Relaxed structures from a DFT study of these cases:
- an O vacancy with added NH near the interface of amorphous Al2O3 on amorphous InGa3Zn2O8
- an O vacancy near the interface of amorphous Al2O3 on amorphous InGa3Zn2O8

They can include metastable forms and reference structures, such as a clean host or a free molecule. Learned potentials proposed many of the starting structures, and made any amorphous part.

A periodic cell (Al52Ga30HIn10NO157Zn20, charge +1, net moment 1 μB), relaxed in HSE06:
271
Lattice="11 0 0 0 11 0 0 0 25.3497" pbc="T T T"
Ga 8.363 3.91 0.211
O 7.856 9.357 0.231
O 0.273 9.897 0.285
In 2.537 3.895 0.395
Zn 7.51 0.298 0.684
Zn 3.586 0.675 0.669
O 5.611 7.194 0.722
Ga 5.543 5.24 0.944
Ga 9.578 9.083 0.92
Ga 3.439 7.33 0.988
O 3.686 5.46 1.132
O 8.943 5.468 1.134
O 5.791 3.184 1.201
In 10.967 6.184 1.211
O 1.51 7.709 1.181
O 8.988 2.834 1.588
Zn 10.94 2.884 1.648
O 0.344 0.995 1.75
O 2.965 2.304 1.673
O 3.275 10.124 1.758
Zn 1.434 9.683 1.89
O 8.978 10.535 2.146
O 6.281 0.357 2.199
O 9.873 7.789 2.321
O 0.72 4.496 2.352
Ga 6.041 2.099 2.617
Zn 8.297 6.412 2.731
O 5.982 5.51 2.79
O 3.925 7.81 2.768
Ga 10.281 0.385 3.133
O 7.251 7.99 3.118
Zn 8.687 3.657 3.249
Ga 5.611 7.287 3.324
Ga 2.809 2.017 3.452
Ga 3.847 9.889 3.464
In 7.288 10 3.457
O 0.366 9.837 3.599
O 4.641 2.544 3.858
Zn 4.746 4.575 3.884
O 0.947 6.743 3.934
O 7.269 2.457 3.957
Ga 10.696 8.083 3.955
Ga 1.243 4.838 4.08
O 2.864 0.366 4.158
O 9.984 1.828 4.31
O 8.721 5.23 4.267
Zn 2.799 7.15 4.308
O 5.421 9.755 4.381
O 1.747 2.968 4.572
O 3.098 5.218 4.698
O 2.969 8.924 5.039
O 8.607 10.667 4.953
Zn 1.592 10.328 5.117
Ga 8.282 1.506 5.223
O 5.171 7.219 5.171
Ga 5.478 2.45 5.551
O 5.897 4.265 5.61
O 10.019 8.018 5.638
Zn 10.72 2.889 5.839
O 0.505 4.699 5.829
Ga 4.641 8.862 5.96
O 6.628 1.146 6.126
In 7.814 4.957 6.119
Zn 4.811 5.85 6.411
O 8.712 2.866 6.536
In 2.431 3.882 6.508
Zn 10.726 6.339 6.57
O 4.056 2.494 6.749
In 9.095 9.561 6.69
O 0.561 10.312 6.7
O 4.559 10.451 6.99
O 7.084 9.149 7.224
O 0.96 2.483 7.442
O 9.129 5.728 7.434
Ga 6.326 10.815 7.426
O 1.265 7.082 7.519
O 6.284 5.879 7.736
Zn 1.505 0.609 7.764
O 3.587 5.134 7.759
O 4.242 8.042 7.785
Ga 0.829 8.785 7.792
O 8.822 0.244 8.072
Ga 4.442 1.935 8.445
In 8.092 2.206 8.505
O 10.095 8.919 8.526
Ga 3.877 9.787 8.648
O 6.157 1.251 8.697
Zn 2.818 6.768 8.727
In 6.185 7.803 8.766
O 3.165 0.743 8.875
O 2.051 9.538 8.89
Ga 5.237 4.9 8.968
Ga 0.363 2.758 9.204
Zn 8.867 5.217 9.231
O 7.078 4.062 9.445
O 9.641 3.272 9.508
O 5.54 9.748 9.556
O 0.258 0.886 9.673
O 4.46 3.313 9.669
Ga 9.622 10.911 9.752
O 1.582 3.961 9.869
O 4.798 6.369 10.006
O 7.792 7.287 9.954
Ga 9.495 7.948 9.975
Zn 1.953 0.066 10.359
H 7.116 3.926 10.412
O 10.077 6.276 10.411
O 8.263 1.044 10.533
Zn 6.336 0.249 10.553
O 2.073 6.945 10.654
Ga 3.042 3.346 10.86
O 9.774 9.504 11.024
In 0.739 5.42 11.241
O 3.003 9.788 11.314
O 2.447 1.73 11.516
In 9.225 2.537 11.741
Zn 7.834 6.328 11.77
Ga 4.409 6.391 11.815
Ga 2.188 8.302 11.927
O 3.518 4.684 12.049
O 5.365 0.966 12.056
O 10.952 3.603 12.093
O 8.071 4.383 12.074
O 6.071 6.918 12.424
Zn 3.747 0.076 12.547
O 10.361 1.027 12.834
Ga 1.139 1.471 12.848
Ga 9.86 9.118 12.882
O 3.483 7.492 13.017
O 8.497 7.858 12.952
O 0.625 8.341 13.015
O 0.691 5.665 13.331
Ga 6.217 1.82 13.409
O 2.053 0.012 13.537
O 8.081 2.054 13.614
Ga 6.747 8.246 13.567
N 5.972 3.678 13.682
Zn 4.085 4.121 13.79
Al 7.88 4.1 13.833
O 6.574 10.038 13.81
Al 0.19 4.072 13.874
O 1.41 2.788 14.028
Al 0.727 7.086 14.312
O 9.72 10.025 14.469
Ga 9.468 0.934 14.607
O 9.551 4.01 14.576
O 7.557 5.64 14.764
Al 3.762 7.511 14.872
O 4.205 5.717 15.038
O 5.547 1.358 15.132
O 5.793 7.606 15.103
O 3.438 9.308 15.132
Al 2.078 10.47 15.193
O 2.108 6.839 15.316
O 10.351 7.303 15.351
Al 6.507 10.836 15.353
O 3.31 3.443 15.548
Al 5.912 5.776 15.575
Al 1.528 2.528 15.823
O 0.846 4.305 15.832
Al 8.795 6.516 15.759
O 8.096 0.378 15.935
O 10.587 1.918 15.87
Al 2.552 5.152 15.875
Al 9.986 9.009 15.985
O 0.725 9.665 16.047
O 2.35 0.974 16.056
O 8.297 8.23 16.111
Al 4.817 2.69 16.177
Al 9.87 3.569 16.381
O 5.896 4.103 16.41
O 5.79 9.792 16.548
Al 6.627 8.195 16.756
Al 4.129 9.355 16.786
O 9.062 5.182 16.923
O 8.178 2.877 16.963
O 4.111 7.641 17.033
O 6.755 6.347 17.156
Al 7.389 4.429 17.349
Al 8.052 1.22 17.495
O 2.641 5.304 17.618
O 2.953 10.212 17.644
O 4.404 1.957 17.68
O 1.638 2.587 17.771
Al 1.21 9.633 17.781
Al 2.773 1.042 17.926
O 10.274 9.133 18.095
O 10.426 3.486 18.193
Al 2.933 6.975 18.159
O 1.482 7.969 18.247
O 6.629 0.616 18.344
Al 1.286 4.341 18.376
O 9.465 0.837 18.484
Al 0.025 1.82 18.535
O 6.916 8.507 18.484
O 0.992 0.229 18.582
O 0.22 5.738 18.609
Al 7.339 6.812 18.94
Al 9.561 5.066 18.953
Al 10.841 7.443 18.964
O 7.599 4.785 19.074
O 9.088 6.867 19.069
Al 5.234 1.55 19.224
Al 9.56 10.269 19.339
Al 6.468 10.047 19.401
O 4.797 9.36 19.626
O 3.491 0.941 19.673
O 3.553 6.794 19.779
O 6.059 2.906 20.143
O 1.986 4.25 20.085
O 6.049 6.43 20.099
O 0.577 1.912 20.246
O 8.066 10.089 20.212
Al 1.083 0.164 20.477
Al 6.231 4.693 20.536
O 5.804 0.455 20.631
Al 4.996 7.836 20.618
O 2.192 9.751 20.594
O 9.871 4.708 20.678
O 0.269 7.507 20.683
Al 3.871 10.472 20.675
Al 3.037 5.502 20.837
O 10.538 10.335 20.768
Al 1.403 3.035 21.255
O 4.459 4.597 21.403
Al 6.668 1.806 21.488
Al 0.131 5.834 21.535
Al 1.815 8.158 21.532
O 6.341 8.619 21.561
O 1.886 6.261 21.927
O 3.683 8.204 21.874
Al 7.706 9.583 21.877
O 8.342 2.348 21.972
O 7.272 4.877 22.036
Al 8.959 4.214 22.143
O 1.092 0.414 22.272
O 2.772 2.445 22.264
O 0.504 3.988 22.393
O 4.001 10.932 22.483
Al 10.716 10.183 22.585
Al 4.224 3.375 22.66
O 9.188 9.062 22.71
O 7.201 0.108 22.841
O 5.709 2.437 22.849
O 9.87 6.033 22.773
Al 2.566 0.817 23.043
O 0.906 8.838 23.038
Al 6.653 5.772 23.441
O 5.089 6.412 23.437
Al 8.535 1.37 23.462
Al 9.328 7.479 23.538
Al 4.289 7.926 23.477
Al 5.467 10.816 23.51
O 10.03 0.477 23.875
O 9.326 3.759 23.936
O 7.658 7.118 24.027
Al 0.089 3.963 24.063
O 5.468 9.153 24.125
O 4.117 3.478 24.419
O 2.965 8.033 24.641
O 2.15 0.545 24.696
Al 5.767 2.587 24.768
O 6.694 4.589 24.829
Al 1.131 8.399 24.778
O 5.182 0.854 24.91
O 7.583 1.912 24.864
O 0.974 5.142 25.01
O 10.341 7.71 24.983
Al 6.646 8.191 25.048
O 0.566 2.591 25.069
Al 0.44 0.75 25.222

A periodic cell (Al52Ga30HIn10NO157Zn20), relaxed in HSE06:
271
Lattice="11 0 0 0 11 0 0 0 25.3497" pbc="T T T"
Ga 8.366 3.939 0.221
O 7.86 9.358 0.221
O 0.27 9.896 0.273
In 2.526 3.895 0.402
Zn 7.53 0.302 0.699
Zn 3.583 0.68 0.669
O 5.605 7.191 0.705
Ga 5.536 5.237 0.945
Ga 9.577 9.079 0.924
Ga 3.435 7.332 0.978
O 3.68 5.464 1.117
O 8.943 5.489 1.148
O 5.784 3.183 1.196
In 10.973 6.186 1.234
O 1.507 7.712 1.171
O 8.977 2.858 1.595
O 0.333 0.989 1.733
O 2.965 2.302 1.67
Zn 10.927 2.877 1.655
O 3.273 10.121 1.742
Zn 1.431 9.688 1.883
O 8.973 10.537 2.14
O 6.277 0.353 2.194
O 0.736 4.48 2.341
O 9.872 7.795 2.325
Ga 6.044 2.098 2.615
O 3.924 7.816 2.747
O 5.983 5.515 2.78
Zn 8.3 6.413 2.771
Ga 10.281 0.382 3.132
O 7.243 8.001 3.099
Zn 8.681 3.672 3.275
Ga 5.607 7.292 3.312
Ga 2.825 2.021 3.454
Ga 3.842 9.88 3.452
In 7.282 10.007 3.472
O 0.369 9.839 3.587
O 7.281 2.446 3.937
O 4.651 2.544 3.858
Zn 4.774 4.58 3.908
O 0.945 6.731 3.888
Ga 10.706 8.081 3.961
O 2.865 0.36 4.136
Ga 1.257 4.822 4.076
O 10.001 1.832 4.284
O 8.689 5.237 4.307
Zn 2.8 7.136 4.291
O 5.412 9.746 4.38
O 1.759 2.958 4.573
O 3.099 5.211 4.665
O 8.619 10.671 4.95
O 2.949 8.918 5.01
O 5.128 7.211 5.139
Zn 1.593 10.341 5.112
Ga 8.3 1.515 5.212
Ga 5.473 2.454 5.565
O 5.902 4.258 5.621
O 10.029 8.02 5.636
O 0.519 4.696 5.819
Zn 10.697 2.906 5.865
Ga 4.604 8.841 5.957
O 6.633 1.15 6.106
In 7.806 4.97 6.208
Zn 4.801 5.861 6.417
O 8.747 2.848 6.505
In 2.437 3.862 6.516
Zn 10.743 6.333 6.592
O 4.048 2.448 6.748
In 9.117 9.576 6.706
O 0.575 10.296 6.696
O 4.538 10.43 6.978
O 7.098 9.174 7.23
O 0.959 2.47 7.442
Ga 6.304 10.814 7.374
O 9.185 5.709 7.473
O 1.323 7.062 7.484
O 3.622 5.085 7.737
O 6.308 6.003 7.655
Zn 1.498 0.595 7.774
O 4.221 8.034 7.769
Ga 0.855 8.755 7.781
O 8.865 0.261 8.093
Ga 4.445 1.925 8.459
In 8.045 2.217 8.502
O 10.116 8.85 8.477
O 6.127 1.163 8.695
Zn 2.871 6.697 8.704
Ga 3.865 9.773 8.652
In 6.182 7.817 8.772
O 3.158 0.73 8.878
Ga 5.445 4.832 8.947
O 2.042 9.527 8.901
O 7.121 3.99 9.086
Ga 0.372 2.744 9.21
Zn 8.786 5.131 9.252
O 9.657 3.22 9.546
O 5.484 9.687 9.61
O 0.267 0.877 9.697
O 4.489 3.3 9.671
O 1.599 3.96 9.84
Ga 9.605 10.947 9.796
Ga 9.508 7.912 9.927
O 4.858 6.293 9.97
O 7.79 7.305 9.966
Zn 1.946 0.06 10.365
O 10.085 6.242 10.372
Zn 6.311 0.218 10.553
O 8.232 1.021 10.571
O 2.122 6.916 10.65
Ga 3.066 3.359 10.834
O 9.792 9.481 10.992
In 0.744 5.402 11.213
O 2.979 9.793 11.336
O 2.458 1.75 11.515
In 9.192 2.593 11.692
Zn 7.85 6.329 11.749
Ga 4.4 6.378 11.766
Ga 2.189 8.288 11.915
O 3.491 4.69 12.049
O 5.355 0.932 12.069
O 0.015 3.547 12.078
O 8.253 4.468 12.14
O 6.064 6.904 12.406
Zn 3.702 0.117 12.544
H 6.013 4.042 12.472
O 10.325 1.066 12.824
Ga 1.102 1.541 12.808
Ga 9.853 9.113 12.851
O 3.49 7.481 13
O 8.495 7.857 12.958
O 0.624 8.333 13.003
O 0.667 5.659 13.314
Ga 6.198 1.859 13.383
N 5.964 3.724 13.438
O 1.999 0.06 13.524
Ga 6.735 8.24 13.538
O 8.063 2.098 13.642
Al 0.176 4.066 13.842
Zn 4.077 4.11 13.798
Al 7.896 4.094 13.837
O 6.583 10.027 13.804
O 1.4 2.803 14.055
Al 0.719 7.076 14.294
O 9.721 10.032 14.438
Ga 9.463 0.953 14.584
O 9.572 4.019 14.604
O 7.546 5.614 14.79
Al 3.753 7.505 14.842
O 4.202 5.713 15.043
O 5.558 1.387 15.114
O 5.787 7.605 15.091
O 3.403 9.309 15.107
Al 2.045 10.483 15.161
O 2.102 6.827 15.298
O 10.348 7.301 15.34
Al 6.506 10.852 15.326
O 3.315 3.44 15.555
Al 5.904 5.779 15.582
Al 1.522 2.522 15.834
Al 8.794 6.511 15.753
O 8.098 0.376 15.925
O 10.587 1.912 15.886
O 0.857 4.302 15.902
Al 2.555 5.149 15.882
Al 9.976 9.014 15.944
O 0.708 9.673 16.044
O 2.347 0.965 16.059
O 8.296 8.228 16.105
Al 4.822 2.691 16.178
Al 9.887 3.574 16.389
O 5.895 4.103 16.409
O 5.776 9.808 16.52
Al 6.616 8.208 16.735
Al 4.112 9.367 16.748
O 9.063 5.19 16.935
O 8.184 2.881 16.966
O 4.11 7.655 17.022
O 6.744 6.358 17.157
Al 7.39 4.43 17.341
Al 8.06 1.22 17.483
O 2.655 5.315 17.625
O 4.407 1.95 17.677
O 2.956 10.205 17.651
O 1.643 2.577 17.782
Al 1.204 9.634 17.774
Al 2.775 1.034 17.925
O 10.279 9.133 18.112
O 10.428 3.487 18.203
Al 2.94 6.988 18.155
O 1.483 7.971 18.239
O 6.634 0.62 18.336
Al 1.276 4.349 18.345
O 9.463 0.835 18.487
Al 0.026 1.818 18.535
O 6.911 8.524 18.464
O 0.991 0.226 18.586
O 0.212 5.747 18.602
Al 9.555 5.074 18.948
Al 7.333 6.826 18.924
Al 10.837 7.452 18.957
O 7.593 4.789 19.069
O 9.08 6.876 19.073
Al 5.238 1.553 19.221
Al 9.556 10.267 19.343
Al 6.47 10.058 19.385
O 4.809 9.364 19.645
O 3.497 0.94 19.673
O 3.553 6.806 19.779
O 6.058 2.914 20.137
O 1.972 4.256 20.073
O 6.05 6.44 20.092
O 0.572 1.909 20.25
O 8.06 10.076 20.211
Al 1.078 0.162 20.478
Al 6.234 4.702 20.525
O 5.817 0.466 20.627
Al 4.998 7.839 20.628
O 2.188 9.751 20.592
O 9.865 4.714 20.673
O 0.269 7.511 20.677
Al 3.866 10.471 20.675
Al 3.03 5.503 20.821
O 10.53 10.341 20.774
Al 1.396 3.044 21.247
O 4.453 4.6 21.39
Al 6.667 1.821 21.485
Al 0.127 5.839 21.525
Al 1.813 8.158 21.529
O 6.34 8.602 21.591
O 1.883 6.26 21.919
O 3.679 8.21 21.876
Al 7.701 9.578 21.878
O 8.341 2.352 21.978
O 7.271 4.881 22.031
Al 8.96 4.224 22.146
O 1.095 0.41 22.272
O 2.768 2.454 22.257
O 0.493 3.989 22.391
O 4.002 10.938 22.478
Al 10.714 10.184 22.588
Al 4.22 3.386 22.657
O 9.185 9.062 22.71
O 7.197 0.104 22.842
O 5.708 2.45 22.845
O 9.866 6.041 22.762
Al 2.567 0.825 23.04
O 0.901 8.834 23.034
Al 6.65 5.774 23.438
O 5.083 6.407 23.42
Al 8.524 1.361 23.462
Al 9.326 7.481 23.54
Al 4.29 7.924 23.475
Al 5.465 10.815 23.511
O 10.027 0.478 23.869
O 9.32 3.782 23.943
O 7.655 7.117 24.026
Al 0.085 3.97 24.065
O 5.462 9.154 24.131
O 4.109 3.483 24.416
O 2.961 8.03 24.63
O 2.147 0.553 24.691
Al 5.764 2.588 24.767
O 6.693 4.593 24.828
Al 1.125 8.394 24.775
O 5.17 0.861 24.899
O 7.58 1.905 24.864
O 0.968 5.149 25.011
O 10.338 7.706 24.982
Al 6.647 8.194 25.049
O 0.559 2.595 25.064
Al 0.437 0.752 25.217

A periodic cell (Al52Ga30HIn10NO157Zn20, charge +2, net moment 2 μB), relaxed in HSE06:
271
Lattice="11 0 0 0 11 0 0 0 25.3497" pbc="T T T"
Ga 8.369 3.909 0.204
O 7.86 9.363 0.217
O 0.28 9.901 0.284
In 2.547 3.893 0.383
Zn 7.504 0.299 0.679
Zn 3.596 0.676 0.674
O 5.606 7.195 0.671
Ga 5.552 5.242 0.935
Ga 9.582 9.091 0.913
Ga 3.455 7.329 0.978
O 3.694 5.458 1.121
O 8.944 5.473 1.117
O 5.801 3.192 1.191
In 10.973 6.191 1.209
O 1.524 7.711 1.174
O 9.001 2.839 1.581
Zn 10.951 2.89 1.641
O 0.355 1.002 1.746
O 2.97 2.307 1.668
O 3.278 10.129 1.764
Zn 1.439 9.677 1.89
O 8.975 10.541 2.138
O 6.277 0.368 2.199
O 0.716 4.503 2.349
O 9.871 7.796 2.313
Ga 6.04 2.112 2.612
Zn 8.295 6.423 2.71
O 5.985 5.522 2.779
O 3.936 7.806 2.758
Ga 10.283 0.393 3.117
O 7.247 7.999 3.1
Zn 8.687 3.681 3.229
Ga 5.615 7.294 3.337
Ga 2.8 2.025 3.446
In 7.282 10.006 3.447
Ga 3.849 9.907 3.469
O 0.359 9.841 3.591
O 4.632 2.564 3.844
O 7.269 2.486 3.942
Zn 4.731 4.594 3.863
O 0.929 6.75 3.928
Ga 10.681 8.091 3.954
Ga 1.229 4.847 4.075
O 2.865 0.379 4.167
O 9.98 1.824 4.303
O 8.723 5.249 4.256
Zn 2.784 7.156 4.271
O 5.42 9.752 4.388
O 1.734 2.975 4.568
O 3.086 5.229 4.694
O 2.957 8.922 5.022
O 8.579 10.676 4.955
Zn 1.582 10.328 5.102
Ga 8.273 1.521 5.199
O 5.177 7.218 5.176
Ga 5.457 2.475 5.535
O 5.882 4.284 5.604
O 10.012 8.034 5.644
Zn 10.717 2.89 5.817
O 0.489 4.705 5.824
Ga 4.617 8.849 5.952
O 6.606 1.167 6.091
In 7.804 4.963 6.098
Zn 4.797 5.854 6.414
O 8.698 2.876 6.521
In 2.415 3.899 6.497
Zn 10.699 6.339 6.562
O 4.032 2.502 6.733
In 9.073 9.573 6.684
O 0.551 10.325 6.691
O 4.528 10.445 6.979
O 7.067 9.165 7.237
O 0.942 2.493 7.439
O 9.101 5.735 7.433
Ga 6.298 10.828 7.353
O 1.222 7.084 7.529
Zn 1.516 0.631 7.712
O 6.265 5.883 7.749
O 3.566 5.14 7.766
O 4.218 8.031 7.777
Ga 0.797 8.794 7.776
O 8.813 0.266 8.061
Ga 4.413 1.934 8.422
In 8.076 2.217 8.478
O 10.069 8.949 8.541
Ga 3.852 9.773 8.635
O 6.133 1.242 8.658
Zn 2.781 6.773 8.713
In 6.163 7.803 8.772
O 3.136 0.743 8.863
O 2.031 9.522 8.877
Ga 5.211 4.902 8.967
Ga 0.338 2.757 9.196
Zn 8.816 5.238 9.229
O 7.057 4.052 9.442
O 9.616 3.273 9.517
O 5.481 9.714 9.581
O 0.22 0.899 9.695
O 4.445 3.302 9.657
Ga 9.599 10.904 9.735
O 1.561 3.952 9.878
O 4.806 6.361 10.031
O 7.77 7.293 9.974
Ga 9.476 7.955 9.981
Zn 1.887 0.037 10.312
H 7.074 3.898 10.404
O 10.04 6.277 10.425
Zn 6.3 0.251 10.454
O 8.228 1.027 10.542
O 2.058 6.925 10.654
Ga 3.032 3.343 10.847
O 9.767 9.512 11.035
In 0.705 5.412 11.229
O 2.938 9.794 11.301
O 2.444 1.722 11.52
In 9.199 2.545 11.711
Ga 4.405 6.407 11.828
Zn 7.792 6.353 11.804
Ga 2.159 8.294 11.912
O 5.352 0.92 12.025
O 3.559 4.66 12.05
O 10.939 3.58 12.095
O 8.04 4.385 12.11
Zn 3.646 0.146 12.468
O 6.05 7.011 12.452
Ga 1.11 1.482 12.843
O 10.325 1.053 12.872
Ga 9.873 9.146 12.89
O 3.455 7.498 13.011
O 8.455 7.941 12.979
O 0.607 8.334 13.014
O 0.66 5.658 13.322
Ga 6.422 1.096 13.446
O 2.014 0.018 13.546
O 8.011 2.026 13.61
Ga 6.748 8.323 13.62
N 5.956 3.68 13.781
Zn 3.991 4.033 13.785
Al 7.892 4.037 13.855
Al 0.188 4.059 13.872
O 1.439 2.797 14.018
O 6.632 10.225 13.984
Al 0.714 7.076 14.306
O 9.717 10.032 14.49
O 9.547 3.948 14.575
Ga 9.523 0.928 14.664
O 7.535 5.611 14.758
Al 3.745 7.508 14.855
O 4.232 5.708 14.981
O 5.81 7.653 15.118
O 3.449 9.296 15.148
O 5.612 1.373 15.174
Al 2.095 10.468 15.201
O 2.105 6.817 15.299
O 10.338 7.306 15.343
O 3.317 3.445 15.559
Al 5.905 5.813 15.605
Al 6.537 10.902 15.67
Al 1.534 2.522 15.825
O 0.838 4.301 15.814
Al 8.781 6.521 15.751
O 10.624 1.922 15.891
Al 2.545 5.147 15.871
O 8.179 0.393 16.037
O 2.371 0.98 16.049
Al 9.994 9.011 16.006
O 0.731 9.664 16.045
O 8.29 8.24 16.115
Al 4.836 2.704 16.185
Al 9.897 3.582 16.394
O 5.902 4.124 16.409
O 5.769 9.74 16.647
Al 6.652 8.182 16.822
Al 4.106 9.303 16.827
O 9.075 5.194 16.907
O 8.198 2.897 16.976
O 4.096 7.584 17.019
O 6.766 6.351 17.163
Al 7.406 4.445 17.349
Al 8.096 1.269 17.586
O 2.644 5.285 17.609
O 2.936 10.209 17.627
O 4.417 1.953 17.673
O 1.655 2.591 17.772
Al 1.205 9.636 17.784
Al 2.786 1.038 17.924
O 10.278 9.143 18.089
O 10.448 3.497 18.199
Al 2.916 6.95 18.163
O 1.484 7.97 18.247
O 6.64 0.61 18.314
Al 1.303 4.337 18.398
O 9.508 0.879 18.535
O 6.95 8.474 18.541
O 1 0.232 18.586
Al 0.06 1.834 18.553
O 0.242 5.74 18.61
Al 9.589 5.064 18.968
Al 7.366 6.786 18.994
Al 10.856 7.439 18.98
O 7.616 4.793 19.076
O 9.113 6.859 19.086
Al 5.256 1.52 19.21
Al 9.599 10.293 19.344
Al 6.469 9.95 19.542
O 4.744 9.34 19.557
O 3.5 0.931 19.661
O 3.557 6.771 19.771
O 6.086 2.878 20.137
O 2.001 4.251 20.097
O 6.051 6.411 20.126
O 8.117 10.171 20.217
O 0.606 1.916 20.256
Al 1.105 0.166 20.483
Al 6.228 4.664 20.55
O 5.803 0.427 20.617
Al 4.974 7.825 20.569
O 2.196 9.744 20.592
O 9.895 4.7 20.685
O 0.288 7.492 20.695
Al 3.872 10.457 20.66
O 10.574 10.319 20.773
Al 3.055 5.494 20.855
Al 1.426 3.034 21.27
O 6.378 8.746 21.343
O 4.473 4.569 21.396
Al 6.691 1.772 21.487
Al 1.825 8.159 21.537
Al 0.158 5.82 21.558
O 1.916 6.268 21.944
O 3.711 8.217 21.853
Al 7.755 9.626 21.869
O 8.361 2.348 21.957
O 7.287 4.862 22.032
Al 8.966 4.197 22.135
O 1.108 0.416 22.276
O 2.789 2.435 22.269
O 0.537 4.001 22.4
O 4.01 10.929 22.471
Al 10.738 10.189 22.591
Al 4.243 3.353 22.657
O 9.205 9.063 22.709
O 7.217 0.132 22.822
O 5.722 2.41 22.842
O 9.888 6.018 22.788
Al 2.581 0.809 23.047
O 0.922 8.839 23.04
Al 6.666 5.767 23.428
O 5.11 6.422 23.364
Al 8.571 1.412 23.469
Al 9.347 7.476 23.534
Al 4.293 7.922 23.463
Al 5.479 10.833 23.492
O 10.046 0.486 23.875
O 9.338 3.719 23.925
O 7.665 7.128 23.989
O 5.512 9.145 24.044
Al 0.1 3.967 24.065
O 4.135 3.474 24.413
O 2.983 8.041 24.634
O 2.165 0.539 24.699
Al 5.777 2.58 24.766
O 6.705 4.597 24.818
Al 1.143 8.402 24.78
O 5.197 0.842 24.912
O 7.589 1.919 24.864
O 0.98 5.147 25.011
O 10.35 7.715 24.981
Al 6.66 8.196 25.021
O 0.59 2.595 25.064
Al 0.456 0.753 25.223
